Relaxed structures from a DFT study of these cases:
- the reaction C3H9Si* + H2 → C3H10Si + H* at a full inhibitor layer of (dimethylamino)trimethylsilane (bound by SiMe3(NMe2) + H* → SiC3H9* + C2H7N; 3.4 per nm²) on amorphous TiO2 with 4.1 OH per nm²
- the reaction C3H9OSi* + H2 → C3H10OSi + H* at a full inhibitor layer of (dimethylamino)trimethylsilane (bound by SiMe3(NMe2) + H* → SiC3H9* + C2H7N; 3.4 per nm²) on amorphous TiO2 with 4.1 OH per nm²
- H2 adsorbed on a full inhibitor layer of (dimethylamino)trimethylsilane (bound by SiMe3(NMe2) + H* → SiC3H9* + C2H7N; 3.4 per nm²) on amorphous TiO2 with 4.1 OH per nm²

They can include metastable forms and reference structures, such as a clean host or a free molecule. Learned potentials proposed many of the starting structures, and made any amorphous part.

A slab (C12H38O74Si4Ti36), relaxed in r2SCAN+rVV10 with the first 47 atoms held:
164
Lattice="13 0 0 -6.5 11.2583 0 0 0 32.5" pbc="T T F"
O 7.145 3.862 6
O -3.152 5.491 6.403
O 4.19 3.112 6.476
O 3.922 0.177 6.751
Ti 8.773 4.061 6.781
O -2.293 8.465 6.923
O 9.6 2.466 7.042
Ti 5.65 3.967 7.069
Ti -2.344 6.75 7.476
Ti 3.905 1.723 7.724
O 5.365 5.664 7.66
Ti -2.189 10.043 7.885
O -0.652 6.258 7.987
Ti 9.406 1.253 8.396
O 8.118 4.448 8.43
O 4.618 8.38 8.356
O 4.009 11.092 8.418
O 5.609 2.754 8.466
O 7.615 0.843 8.588
O 2.293 1.978 8.579
O -0.467 9.516 8.633
O -3.709 9.711 8.83
Ti 5.281 6.845 9.042
O 4.681 0.531 9.054
O -3.212 6.684 9.059
O 7.301 7.459 9.077
O 1.489 4.777 9.332
O 6.505 10.214 9.358
Ti 4.756 9.804 9.48
Ti 6.247 1.338 9.596
Ti 8.244 5.801 9.605
Ti 0.102 5.889 9.558
Ti -5.104 9.102 9.731
O 9.808 2.031 9.945
O 3.756 6.204 9.909
Ti 1.299 1.832 10.098
Ti 0.307 9.35 10.187
O 2.165 9.78 10.227
O -0.526 1.768 10.281
O 6.402 5.481 10.282
O 0.693 7.411 10.531
Ti 2.87 4.807 10.566
O -1.097 5.112 10.661
O 4.293 3.589 10.766
O 5.373 8.192 10.752
O -0.17 11.157 10.923
O 1.778 0.325 10.963
O 6.78 2.582 11.076
O 8.897 5.034 11.15
Ti 10.978 1.404 11.199
O -1.381 8.973 11.25
O 1.813 3.076 11.34
O 4.432 10.677 11.287
Ti 5.806 4.251 11.447
O -4.344 8.817 11.427
Ti -2.459 4.942 11.83
Ti 2.685 10.114 11.956
O 8.865 0.713 12.065
O 10.751 3.06 12.099
O 1.932 5.516 12.087
Ti 1.49 7.288 12.305
Ti 5.075 7.491 12.345
Ti -2.778 8.591 12.336
O 4.65 5.589 12.441
O 3.117 8.082 12.368
O 0.933 9.359 12.435
O -2.45 6.759 12.535
Ti 7.564 1.823 12.64
Ti -0.704 10.481 12.646
Ti 2.121 0.002 12.703
O -2.671 10.67 12.722
O 6.807 6.972 12.957
O 11.834 1.166 13.114
Ti 1.795 3.315 13.192
O 6.27 3.909 13.338
O 6.407 0.705 13.501
O -5.676 10.255 13.527
O 2.026 1.567 13.579
O 5.373 8.849 13.596
O -2.285 4.719 13.785
O 8.511 2.764 13.855
Ti -1.527 2.978 13.888
O 0.188 3.645 13.928
O 0.509 6.922 13.905
O -1.258 9.114 13.891
O 3.438 10.446 13.941
Ti 5.378 10.757 13.908
H 0.235 5.997 14.018
Ti 7.279 8.304 14.047
O -3.826 8.151 14.069
O 3.221 3.928 14.154
Ti 4.739 4.841 14.208
Ti -2.99 6.414 14.409
Ti 7.608 3.982 14.935
O 8.453 5.55 14.978
O 4.421 6.427 15.021
Ti -0.498 8.303 15.284
O 1.249 8.988 15.407
O 10.886 2.44 15.503
O -1.671 6.801 15.505
H 2.503 0.19 15.604
H 4.803 1.287 15.648
Ti 2.713 9.966 15.575
O 5.771 11.104 15.598
O 5.812 4.156 15.767
O 6.76 7.983 15.765
H -4.326 9.803 16.195
Ti 5.069 7.55 16.309
H 0.576 2.593 16.395
O 3.962 8.963 16.409
C -4.427 10.866 16.42
O 8.939 0.27 16.48
H 6.342 1.087 16.491
O 8.191 3.15 16.463
H 2.822 3.331 16.521
C 5.32 1.457 16.597
Ti 9.52 1.969 16.597
O -1.105 9.105 16.781
Si 0.348 0.149 16.855
Si 5.23 3.248 17.087
H 4.827 0.831 17.344
C 0.361 1.962 17.258
C 3.451 3.745 17.307
H 3.323 4.829 17.317
H -3.803 11.06 17.298
H -0.586 2.29 17.689
H 1.144 2.134 18.001
O 4.995 6.838 17.964
H 0.841 7.134 18.008
H -0.684 6.242 18.084
H 10.104 2.126 18.201
H 6.274 9.405 18.219
H 3.086 3.366 18.265
H -3.347 7.675 18.316
C 6.239 10.488 18.347
Si -1.088 8.673 18.379
C -0.124 7.073 18.523
H 7.167 3.137 18.644
C 6.191 3.615 18.636
H 5.214 10.783 18.577
H 6.336 4.69 18.757
H -3.422 9.33 18.923
H 0.708 10.301 18.885
C -2.842 8.406 18.953
H 2.488 8.412 18.976
H -6.14 10.739 19.212
H 3.824 9.501 19.334
C -0.255 10.043 19.332
H -0.867 10.948 19.339
H 5.625 3.251 19.497
Si 4.497 7.093 19.537
H 2.597 5.491 19.612
H 0.085 6.823 19.566
C 3.354 8.563 19.623
H -2.866 8.029 19.98
H 4.086 4.7 20.143
C 3.524 5.633 20.17
H 6.627 8.172 20.227
H -0.075 9.754 20.371
H 6.66 6.436 20.542
C 6.028 7.327 20.572
H 2.981 8.672 20.645
H 3.254 5.83 21.212
H 5.762 7.51 21.617

A slab (C15H48O75Si5Ti36), relaxed in r2SCAN+rVV10 with the first 47 atoms held:
179
Lattice="13 0 0 -6.5 11.2583 0 0 0 32.5" pbc="T T F"
O 7.145 3.862 6
O -3.152 5.491 6.403
O 4.19 3.112 6.476
O 3.922 0.177 6.751
Ti 8.773 4.061 6.781
O -2.293 8.465 6.923
O 9.6 2.466 7.042
Ti 5.65 3.967 7.07
Ti -2.344 6.75 7.476
Ti 3.905 1.723 7.724
O 5.365 5.664 7.66
Ti -2.189 10.043 7.885
O -0.652 6.258 7.987
Ti 9.406 1.253 8.396
O 8.118 4.448 8.43
O 4.618 8.38 8.356
O 4.009 11.092 8.418
O 5.609 2.754 8.466
O 7.615 0.843 8.588
O 2.293 1.978 8.579
O -0.467 9.516 8.633
O -3.709 9.711 8.83
Ti 5.281 6.845 9.042
O 4.681 0.531 9.054
O -3.212 6.684 9.059
O 7.301 7.459 9.077
O 1.489 4.777 9.332
O 6.505 10.214 9.358
Ti 4.756 9.804 9.48
Ti 6.247 1.338 9.596
Ti 8.244 5.801 9.605
Ti 0.101 5.889 9.558
Ti -5.105 9.102 9.731
O 9.809 2.031 9.945
O 3.756 6.204 9.909
Ti 1.299 1.832 10.098
Ti 0.307 9.35 10.187
O 2.165 9.78 10.227
O -0.526 1.768 10.281
O 6.402 5.481 10.282
O 0.693 7.411 10.531
Ti 2.87 4.807 10.566
O -1.097 5.112 10.661
O 4.293 3.589 10.766
O 5.373 8.192 10.752
O -0.17 11.157 10.923
O 1.778 0.325 10.963
O 6.78 2.586 11.069
Ti 10.977 1.405 11.201
O 8.903 5.046 11.152
O 1.816 3.072 11.344
O -1.374 8.971 11.263
O 4.44 10.672 11.292
Ti 5.803 4.253 11.449
O -4.338 8.808 11.424
Ti -2.454 4.947 11.837
Ti 2.686 10.109 11.955
O 8.879 0.71 12.058
O 10.753 3.066 12.096
O 1.925 5.518 12.085
Ti 1.486 7.285 12.307
Ti 5.068 7.483 12.338
Ti -2.778 8.589 12.341
O 4.634 5.584 12.439
O 3.115 8.077 12.363
O 0.936 9.361 12.439
O -2.438 6.761 12.548
Ti 7.572 1.819 12.62
Ti -0.697 10.477 12.657
O -2.672 10.66 12.728
Ti -4.378 11.253 12.701
O 6.802 6.954 12.952
O 11.832 1.166 13.109
Ti 1.792 3.294 13.197
O 6.248 3.907 13.34
O 6.418 0.705 13.499
O -5.68 10.239 13.507
O 2.03 1.549 13.595
O 5.37 8.832 13.587
O 8.514 2.804 13.79
O -2.267 4.725 13.795
Ti -1.538 2.972 13.891
O 0.186 3.624 13.921
O 0.512 6.942 13.917
O -1.247 9.13 13.924
O 3.44 10.436 13.936
Ti 5.371 10.744 13.877
H 0.255 6.015 14.049
Ti 7.274 8.289 14.034
O -3.83 8.142 14.068
O 3.208 3.922 14.166
Ti 4.723 4.842 14.205
Ti -2.983 6.415 14.424
Ti 7.603 3.972 14.918
O 8.472 5.532 14.996
O 4.403 6.417 15.037
Ti -0.484 8.32 15.315
O 1.264 9.011 15.425
H 4.538 1.428 15.491
O 10.86 2.44 15.496
O -1.675 6.826 15.532
Ti 2.742 9.97 15.59
H -3.979 11.102 15.637
O 5.756 11.057 15.572
O 5.802 4.168 15.768
O 6.756 7.959 15.751
H 0.856 2.405 16.14
H 6.081 1.064 16.272
Ti 5.078 7.529 16.321
C 5.088 1.49 16.435
O 8.158 3.079 16.405
H 0.198 5.288 16.423
O 3.966 8.934 16.43
H -4.464 9.554 16.362
O 9.022 0.257 16.521
H 2.763 3.649 16.541
H 0.93 5.208 16.539
C -4.48 10.636 16.486
Ti 9.556 1.986 16.689
Si 0.335 0.09 16.826
O -1.038 9.139 16.827
Si 5.156 3.245 17.038
C 0.508 1.92 17.053
H 4.573 0.846 17.151
H -0.426 2.39 17.353
C 3.444 3.901 17.351
H -3.867 10.86 17.364
H 3.451 4.984 17.479
H 1.249 2.107 17.834
H -2.558 5.419 17.759
O 5.072 6.835 17.989
O 10.167 2.338 18.345
H 3.047 3.466 18.272
H 8.78 5.125 18.273
H 1.089 7.473 18.335
H 6.11 9.497 18.309
C 6.11 10.587 18.357
H 7.09 2.84 18.546
Si -0.808 9.073 18.461
H 1.135 10.624 18.489
H 5.082 10.922 18.512
C 6.166 3.413 18.594
C 9.815 5.175 18.623
H -0.443 6.616 18.555
H 6.416 4.457 18.79
H -3.163 8.382 18.775
H 6.146 0.224 18.867
C 0.125 7.5 18.853
H 3.241 8.927 18.946
C 0.187 10.547 19.025
H -0.222 4.017 19.099
H 6.699 10.88 19.232
H -3.109 6.007 19.328
C -2.479 9.057 19.295
H -2.932 10.051 19.305
H 5.58 3.042 19.44
Si 10.35 3.582 19.432
Si 4.744 7.059 19.607
H 2.745 5.598 19.81
C -0.853 3.686 19.927
H 0.329 7.42 19.925
C 3.735 8.614 19.869
H 4.213 4.669 20.141
H 7.008 7.952 20.08
H 0.411 10.466 20.093
H 4.342 9.452 20.212
H -0.48 2.717 20.267
C 3.734 5.638 20.272
H -2.397 8.723 20.333
H 6.945 6.214 20.386
C 6.387 7.149 20.485
H 2.958 8.432 20.616
H 8.243 3.147 20.663
H -0.728 4.4 20.745
C 9.302 3.199 20.924
H 3.588 5.797 21.345
H 9.586 2.24 21.364
H 6.246 7.341 21.552
H 9.421 3.968 21.691

A slab (C15H48O75Si5Ti36), relaxed in r2SCAN+rVV10 with the first 47 atoms held:
179
Lattice="13 0 0 -6.5 11.2583 0 0 0 32.5" pbc="T T F"
O 7.145 3.862 6
O -3.152 5.491 6.403
O 4.19 3.112 6.476
O 3.922 0.177 6.751
Ti 8.773 4.061 6.781
O -2.293 8.465 6.923
O 9.6 2.466 7.042
Ti 5.65 3.967 7.07
Ti -2.344 6.75 7.476
Ti 3.905 1.723 7.724
O 5.365 5.664 7.66
Ti -2.189 10.043 7.885
O -0.652 6.258 7.987
Ti 9.406 1.253 8.396
O 8.118 4.448 8.43
O 4.618 8.38 8.356
O 4.009 11.092 8.418
O 5.609 2.754 8.466
O 7.615 0.843 8.588
O 2.293 1.978 8.579
O -0.467 9.516 8.633
O -3.709 9.711 8.83
Ti 5.281 6.845 9.042
O 4.681 0.531 9.054
O -3.212 6.684 9.059
O 7.301 7.459 9.077
O 1.489 4.777 9.332
O 6.505 10.214 9.358
Ti 4.756 9.804 9.48
Ti 6.247 1.338 9.596
Ti 8.244 5.801 9.605
Ti 0.101 5.889 9.558
Ti -5.105 9.102 9.731
O 9.809 2.031 9.945
O 3.756 6.204 9.909
Ti 1.299 1.832 10.098
Ti 0.307 9.35 10.187
O 2.165 9.78 10.227
O -0.526 1.768 10.281
O 6.402 5.481 10.282
O 0.693 7.411 10.531
Ti 2.87 4.807 10.566
O -1.097 5.112 10.661
O 4.293 3.589 10.766
O 5.373 8.192 10.752
O -0.17 11.157 10.923
O 1.778 0.325 10.963
O 6.78 2.584 11.073
Ti 10.978 1.407 11.2
O 8.901 5.043 11.152
O 1.814 3.073 11.343
O -1.376 8.969 11.262
O 4.436 10.677 11.288
Ti 5.805 4.251 11.449
O -4.34 8.807 11.426
Ti -2.456 4.944 11.835
Ti 2.686 10.117 11.953
O 8.868 0.713 12.06
O 10.748 3.064 12.1
O 1.928 5.516 12.087
Ti 1.488 7.286 12.306
Ti 5.07 7.486 12.339
Ti -2.778 8.589 12.342
O 4.642 5.585 12.442
O 3.115 8.077 12.364
O 0.935 9.359 12.438
O -2.44 6.759 12.549
Ti 7.565 1.823 12.635
Ti 2.127 0.004 12.703
Ti -0.698 10.476 12.655
O -2.67 10.663 12.726
O 6.805 6.961 12.946
O 11.843 1.17 13.106
Ti 1.798 3.309 13.197
O 6.258 3.903 13.341
O 6.409 0.704 13.501
O -5.672 10.248 13.512
O 2.033 1.561 13.591
O 5.375 8.842 13.58
O 8.51 2.774 13.836
O -2.275 4.721 13.792
Ti -1.529 2.977 13.892
O 0.193 3.642 13.925
O 0.516 6.928 13.916
O -1.254 9.126 13.923
O 3.45 10.437 13.918
Ti 5.382 10.753 13.88
H 0.228 6.007 14.023
Ti 7.28 8.296 14.026
O -3.826 8.145 14.072
O 3.219 3.926 14.166
Ti 4.736 4.844 14.207
Ti -2.983 6.413 14.422
Ti 7.61 3.971 14.94
O 8.456 5.539 14.967
O 4.416 6.421 15.041
Ti -0.483 8.301 15.302
O 1.263 8.998 15.39
H 4.525 1.418 15.54
O 10.883 2.44 15.498
O -1.656 6.802 15.516
Ti 2.729 9.97 15.558
O 5.762 11.081 15.575
O 6.748 7.984 15.743
H -3.962 11.19 15.659
O 5.808 4.165 15.774
H 0.842 2.458 16.161
H 6.09 1.093 16.293
Ti 5.073 7.554 16.316
H -4.455 9.614 16.316
O 8.955 0.28 16.429
O 3.954 8.957 16.429
C 5.092 1.501 16.472
O 8.202 3.139 16.453
C -4.472 10.69 16.484
H 2.755 3.729 16.565
Ti 9.556 1.975 16.664
Si 0.339 0.13 16.828
O -1.012 9.085 16.848
C 0.503 1.961 17.072
Si 5.152 3.263 17.056
H 4.606 0.854 17.207
H 8.583 7.254 17.206
H -0.427 2.428 17.39
C 3.452 3.946 17.372
H -3.701 7.332 17.397
H -3.867 10.875 17.379
H 3.485 5.026 17.523
H 1.256 2.134 17.845
O 5.096 6.878 17.991
H 1.46 7.554 18.019
H 0.019 6.54 18.201
O 10.181 2.139 18.338
H 3.054 3.504 18.289
H 6.119 9.52 18.285
H 1.199 10.699 18.339
Si -0.569 8.943 18.435
C 6.129 10.609 18.356
H 7.095 2.87 18.546
H 5.107 10.951 18.534
C 6.17 3.439 18.604
C 0.529 7.432 18.581
H -2.425 5.192 18.682
H 6.419 4.484 18.795
H 6.19 0.09 18.973
H 8.871 4.845 18.958
H 3.387 9.046 18.981
C 0.346 10.474 18.982
H -6.264 10.878 19.225
H -2.59 7.777 19.306
H -2.818 9.525 19.293
C 9.867 4.763 19.398
H 5.591 3.066 19.454
C -2.093 8.731 19.489
Si 4.823 7.112 19.617
H 0.799 7.237 19.622
H -0.247 3.371 19.705
Si 10.303 2.987 19.757
H 2.847 5.633 19.866
C 3.826 8.672 19.908
H 7.107 8 20.009
H 0.718 10.347 20.003
H 4.328 4.727 20.202
H 9.892 5.378 20.301
C 3.838 5.693 20.32
H 7.044 6.267 20.334
H 4.435 9.475 20.325
C -0.943 2.861 20.374
C 6.494 7.205 20.441
H -0.627 1.818 20.456
H -1.83 8.774 20.549
H 3.01 8.47 20.606
H 8.102 2.271 20.652
C 9.139 2.212 20.989
H 9.383 1.157 21.133
H -0.852 3.318 21.363
H 3.7 5.87 21.391
H 6.387 7.408 21.51
H 9.205 2.708 21.961

A slab (C15H46O75Si5Ti36), relaxed in r2SCAN+rVV10 with the first 47 atoms held:
177
Lattice="13 0 0 -6.5 11.2583 0 0 0 32.5" pbc="T T F"
O 7.145 3.862 6
O -3.152 5.491 6.403
O 4.19 3.112 6.476
O 3.922 0.177 6.751
Ti 8.773 4.061 6.781
O -2.293 8.465 6.923
O 9.6 2.466 7.042
Ti 5.65 3.967 7.07
Ti -2.344 6.75 7.476
Ti 3.905 1.723 7.724
O 5.365 5.664 7.66
Ti -2.189 10.043 7.885
O -0.652 6.258 7.987
Ti 9.406 1.253 8.396
O 8.118 4.448 8.43
O 4.618 8.38 8.356
O 4.009 11.092 8.418
O 5.609 2.754 8.466
O 7.615 0.843 8.588
O 2.293 1.978 8.579
O -0.467 9.516 8.633
O -3.709 9.711 8.83
Ti 5.281 6.845 9.042
O 4.681 0.531 9.054
O -3.212 6.684 9.059
O 7.301 7.459 9.077
O 1.489 4.777 9.332
O 6.505 10.214 9.358
Ti 4.756 9.804 9.48
Ti 6.247 1.338 9.596
Ti 8.244 5.801 9.605
Ti 0.101 5.889 9.558
Ti -5.105 9.102 9.731
O 9.809 2.031 9.945
O 3.756 6.204 9.909
Ti 1.299 1.832 10.098
Ti 0.307 9.35 10.187
O 2.165 9.78 10.227
O -0.526 1.768 10.281
O 6.402 5.481 10.282
O 0.693 7.411 10.531
Ti 2.87 4.807 10.566
O -1.097 5.112 10.661
O 4.293 3.589 10.766
O 5.373 8.192 10.752
O -0.17 11.157 10.923
O 1.778 0.325 10.963
O 6.779 2.585 11.074
Ti 10.978 1.404 11.2
O 8.901 5.042 11.151
O 1.815 3.073 11.342
O -1.379 8.97 11.252
O 4.436 10.673 11.29
O -4.341 8.81 11.425
Ti 5.803 4.254 11.451
Ti -2.456 4.944 11.835
Ti 2.685 10.11 11.956
O 8.873 0.71 12.064
O 10.751 3.063 12.097
O 1.927 5.516 12.085
Ti 1.486 7.285 12.306
Ti 5.07 7.487 12.34
Ti -2.776 8.587 12.337
O 4.635 5.587 12.439
O 3.114 8.078 12.365
O 0.933 9.36 12.436
O -2.441 6.758 12.545
Ti 7.568 1.819 12.628
Ti -0.702 10.482 12.649
O -2.67 10.665 12.725
Ti -4.378 11.257 12.702
O 6.802 6.958 12.953
O 11.837 1.165 13.107
Ti 1.793 3.303 13.196
O 6.249 3.911 13.344
O 6.412 0.704 13.502
O -5.676 10.244 13.513
O 2.028 1.555 13.592
O 5.373 8.84 13.586
O 8.507 2.797 13.809
O -2.272 4.723 13.791
Ti -1.534 2.974 13.889
O 0.188 3.638 13.922
O 0.511 6.926 13.914
O -1.254 9.113 13.896
O 3.442 10.436 13.939
Ti 5.374 10.749 13.887
H 0.233 6.002 14.026
Ti 7.278 8.294 14.034
O -3.828 8.141 14.069
O 3.212 3.925 14.165
Ti 4.725 4.848 14.207
Ti -2.984 6.413 14.423
Ti 7.601 3.975 14.93
O 8.471 5.535 14.999
O 4.407 6.426 15.035
Ti -0.492 8.313 15.291
O 1.261 8.991 15.415
O 10.86 2.433 15.488
O -1.67 6.815 15.528
H 4.478 1.433 15.551
Ti 2.732 9.962 15.585
H -3.96 11.051 15.631
O 5.768 11.078 15.579
O 5.801 4.176 15.774
O 6.756 7.968 15.751
H 0.952 2.43 16.079
H 6.049 1.095 16.287
Ti 5.079 7.541 16.32
O 8.164 3.095 16.423
O 3.97 8.949 16.434
H -4.493 9.55 16.416
O 8.983 0.258 16.491
C 5.058 1.515 16.475
C -4.475 10.636 16.499
H 2.752 3.776 16.569
Ti 9.547 1.974 16.671
Si 0.359 0.143 16.814
O -1.072 9.158 16.781
C 0.564 1.975 16.992
Si 5.142 3.277 17.057
H 4.574 0.879 17.22
H -0.369 2.472 17.252
C 3.448 3.972 17.383
H -3.852 10.875 17.366
H 3.493 5.048 17.55
H 1.285 2.164 17.79
H -2.619 5.346 17.962
O 5.078 6.848 17.989
H 1.038 7.311 18.008
H -0.503 6.465 18.203
O 10.177 2.262 18.33
H 3.042 3.519 18.291
H 6.027 9.627 18.327
Si -0.821 8.921 18.395
C 6.133 10.711 18.377
H 7.087 2.856 18.545
H 8.745 5.026 18.53
H 1.131 10.456 18.526
C 6.163 3.427 18.608
C 0.1 7.298 18.575
H 5.153 11.149 18.575
H -3.146 8.147 18.72
H 6.411 4.467 18.826
C 9.793 5.055 18.837
H 6.146 0.018 18.997
C 0.192 10.332 19.072
H -0.233 3.911 19.225
C -2.478 8.832 19.247
H -6.216 10.944 19.225
H 3.972 9.492 19.34
H -2.959 9.812 19.279
H 5.578 3.037 19.447
H 2.633 8.349 19.364
Si 10.349 3.41 19.517
H -3.098 5.844 19.587
H 0.354 7.084 19.617
Si 4.751 7.117 19.6
C 3.608 8.576 19.8
H 2.877 5.519 19.903
C -0.855 3.483 20.014
H 6.954 8.197 20.025
H 0.437 10.17 20.126
H -0.47 2.486 20.242
H 4.41 4.728 20.287
H -2.376 8.48 20.278
C 3.859 5.664 20.357
H 7.012 6.467 20.359
C 6.393 7.363 20.452
H 8.247 2.841 20.7
H -0.733 4.101 20.908
H 3.45 8.771 20.865
C 9.305 2.88 20.967
H 9.6 1.886 21.313
H 3.701 5.88 21.419
H 6.254 7.562 21.518
H 9.415 3.574 21.805

A slab (C12H38O75Si4Ti36), relaxed in r2SCAN+rVV10 with the first 47 atoms held:
165
Lattice="13 0 0 -6.5 11.2583 0 0 0 32.5" pbc="T T F"
O 7.145 3.862 6
O -3.152 5.491 6.403
O 4.19 3.112 6.476
O 3.922 0.177 6.751
Ti 8.773 4.061 6.781
O -2.293 8.465 6.923
O 9.6 2.466 7.042
Ti 5.65 3.967 7.07
Ti -2.344 6.75 7.476
Ti 3.905 1.723 7.724
O 5.365 5.664 7.66
Ti -2.189 10.043 7.885
O -0.652 6.258 7.987
Ti 9.406 1.253 8.396
O 8.118 4.448 8.43
O 4.618 8.38 8.356
O 4.009 11.092 8.418
O 5.609 2.754 8.466
O 7.615 0.843 8.588
O 2.293 1.978 8.579
O -0.467 9.516 8.633
O -3.709 9.711 8.83
Ti 5.281 6.845 9.042
O 4.681 0.531 9.054
O -3.212 6.684 9.059
O 7.301 7.459 9.077
O 1.489 4.777 9.332
O 6.505 10.214 9.358
Ti 4.756 9.804 9.48
Ti 6.247 1.338 9.596
Ti 8.244 5.801 9.605
Ti 0.101 5.889 9.558
Ti -5.105 9.102 9.731
O 9.809 2.031 9.945
O 3.756 6.204 9.909
Ti 1.299 1.832 10.098
Ti 0.307 9.35 10.187
O 2.165 9.78 10.227
O -0.526 1.768 10.281
O 6.402 5.481 10.282
O 0.693 7.411 10.531
Ti 2.87 4.807 10.566
O -1.097 5.112 10.661
O 4.293 3.589 10.766
O 5.373 8.192 10.752
O -0.17 11.157 10.923
O 1.778 0.325 10.963
O 6.788 2.575 11.081
Ti 10.977 1.413 11.202
O 8.898 5.047 11.156
O -1.38 8.97 11.239
O 1.812 3.076 11.342
O 4.427 10.689 11.284
Ti 5.808 4.239 11.44
O -4.355 8.799 11.434
Ti -2.456 4.95 11.834
Ti 2.684 10.118 11.955
O 8.862 0.716 12.093
O 10.733 3.067 12.109
O 1.917 5.515 12.086
Ti 1.489 7.292 12.304
Ti 5.061 7.492 12.342
Ti -2.771 8.594 12.326
O 4.627 5.58 12.369
O 3.115 8.091 12.356
O 0.934 9.361 12.432
O -2.43 6.765 12.539
Ti 2.142 0.041 12.707
Ti 7.555 1.827 12.658
Ti -0.699 10.485 12.652
O -2.664 10.668 12.714
O 6.8 6.96 12.936
O 11.831 1.181 13.117
Ti 1.78 3.343 13.2
O 6.192 3.876 13.359
O 6.403 0.7 13.522
O 5.401 8.885 13.544
O -5.653 10.292 13.523
O 2.055 1.596 13.591
O 8.474 2.817 13.85
O -2.267 4.736 13.791
Ti -1.554 2.982 13.903
O 0.17 3.635 13.933
O 0.527 6.938 13.916
O -1.244 9.11 13.887
Ti 5.384 10.775 13.901
H 0.239 6.018 14.029
Ti 7.313 8.329 13.962
O 3.457 10.436 13.957
Ti 4.692 4.887 14.135
O -3.806 8.152 14.064
O 3.157 3.996 14.203
Ti -2.956 6.429 14.424
O 4.374 6.578 14.774
Ti 7.596 4.019 14.97
O 8.513 5.546 15.028
Ti -0.477 8.329 15.297
O 1.277 9.008 15.405
O 10.813 2.469 15.507
O -1.642 6.831 15.526
Ti 2.743 9.977 15.602
O 5.769 11.11 15.597
O 5.809 4.462 15.712
O 6.777 8.026 15.675
H -3.989 11.129 15.689
H 0.98 2.421 16.137
Ti 5.076 7.572 16.119
O 8.955 0.292 16.471
O 8.099 3.163 16.495
H 5.686 4.964 16.543
O 3.969 8.947 16.474
H -4.469 9.598 16.45
C -4.486 10.683 16.553
Ti 9.49 2.012 16.681
O -1.047 9.199 16.76
Si 0.329 0.154 16.863
C 0.567 1.99 17.052
H 6.39 0.79 17.305
H -0.357 2.515 17.289
H -3.874 10.938 17.423
O 5.226 6.45 17.543
H 4.669 0.839 17.688
H 1.29 2.171 17.853
C 5.64 0.483 18.039
H -0.962 4.732 18.095
H -2.629 5.298 18.088
Si -0.817 9.89 18.241
O 10.169 2.219 18.33
H 5.988 9.579 18.298
H 8.116 6.227 18.432
H 1.671 9.857 18.419
C 6.065 10.665 18.388
H 5.061 11.06 18.566
H 6.208 3.775 18.693
C -1.844 4.878 18.723
H 0.983 8.273 18.801
C 0.841 9.351 18.917
H 5.867 0.994 18.979
H 7.604 7.812 19.005
H -3.158 9.532 19.012
Si 5.744 6.181 19.103
H 4.54 4.03 19.213
C 7.519 6.739 19.193
H 6.678 10.887 19.266
C 5.573 4.346 19.378
H -2.125 8.175 19.44
C -2.164 9.265 19.374
Si 10.607 3.284 19.522
H -1.595 5.63 19.477
H -0.13 2.339 19.892
H 8.292 3.965 20.022
H 4.692 8.222 20.019
H 0.916 9.581 19.984
H 3.606 6.839 20.148
H 7.968 6.535 20.168
C 4.647 7.154 20.247
H 5.85 4.064 20.397
H -2.051 9.669 20.384
C -1.012 2.516 20.509
C 9.119 3.56 20.606
H 11.677 1.558 20.933
H 8.785 2.621 21.055
H -0.719 3.168 21.336
H 4.939 7.023 21.292
H 9.337 4.262 21.415
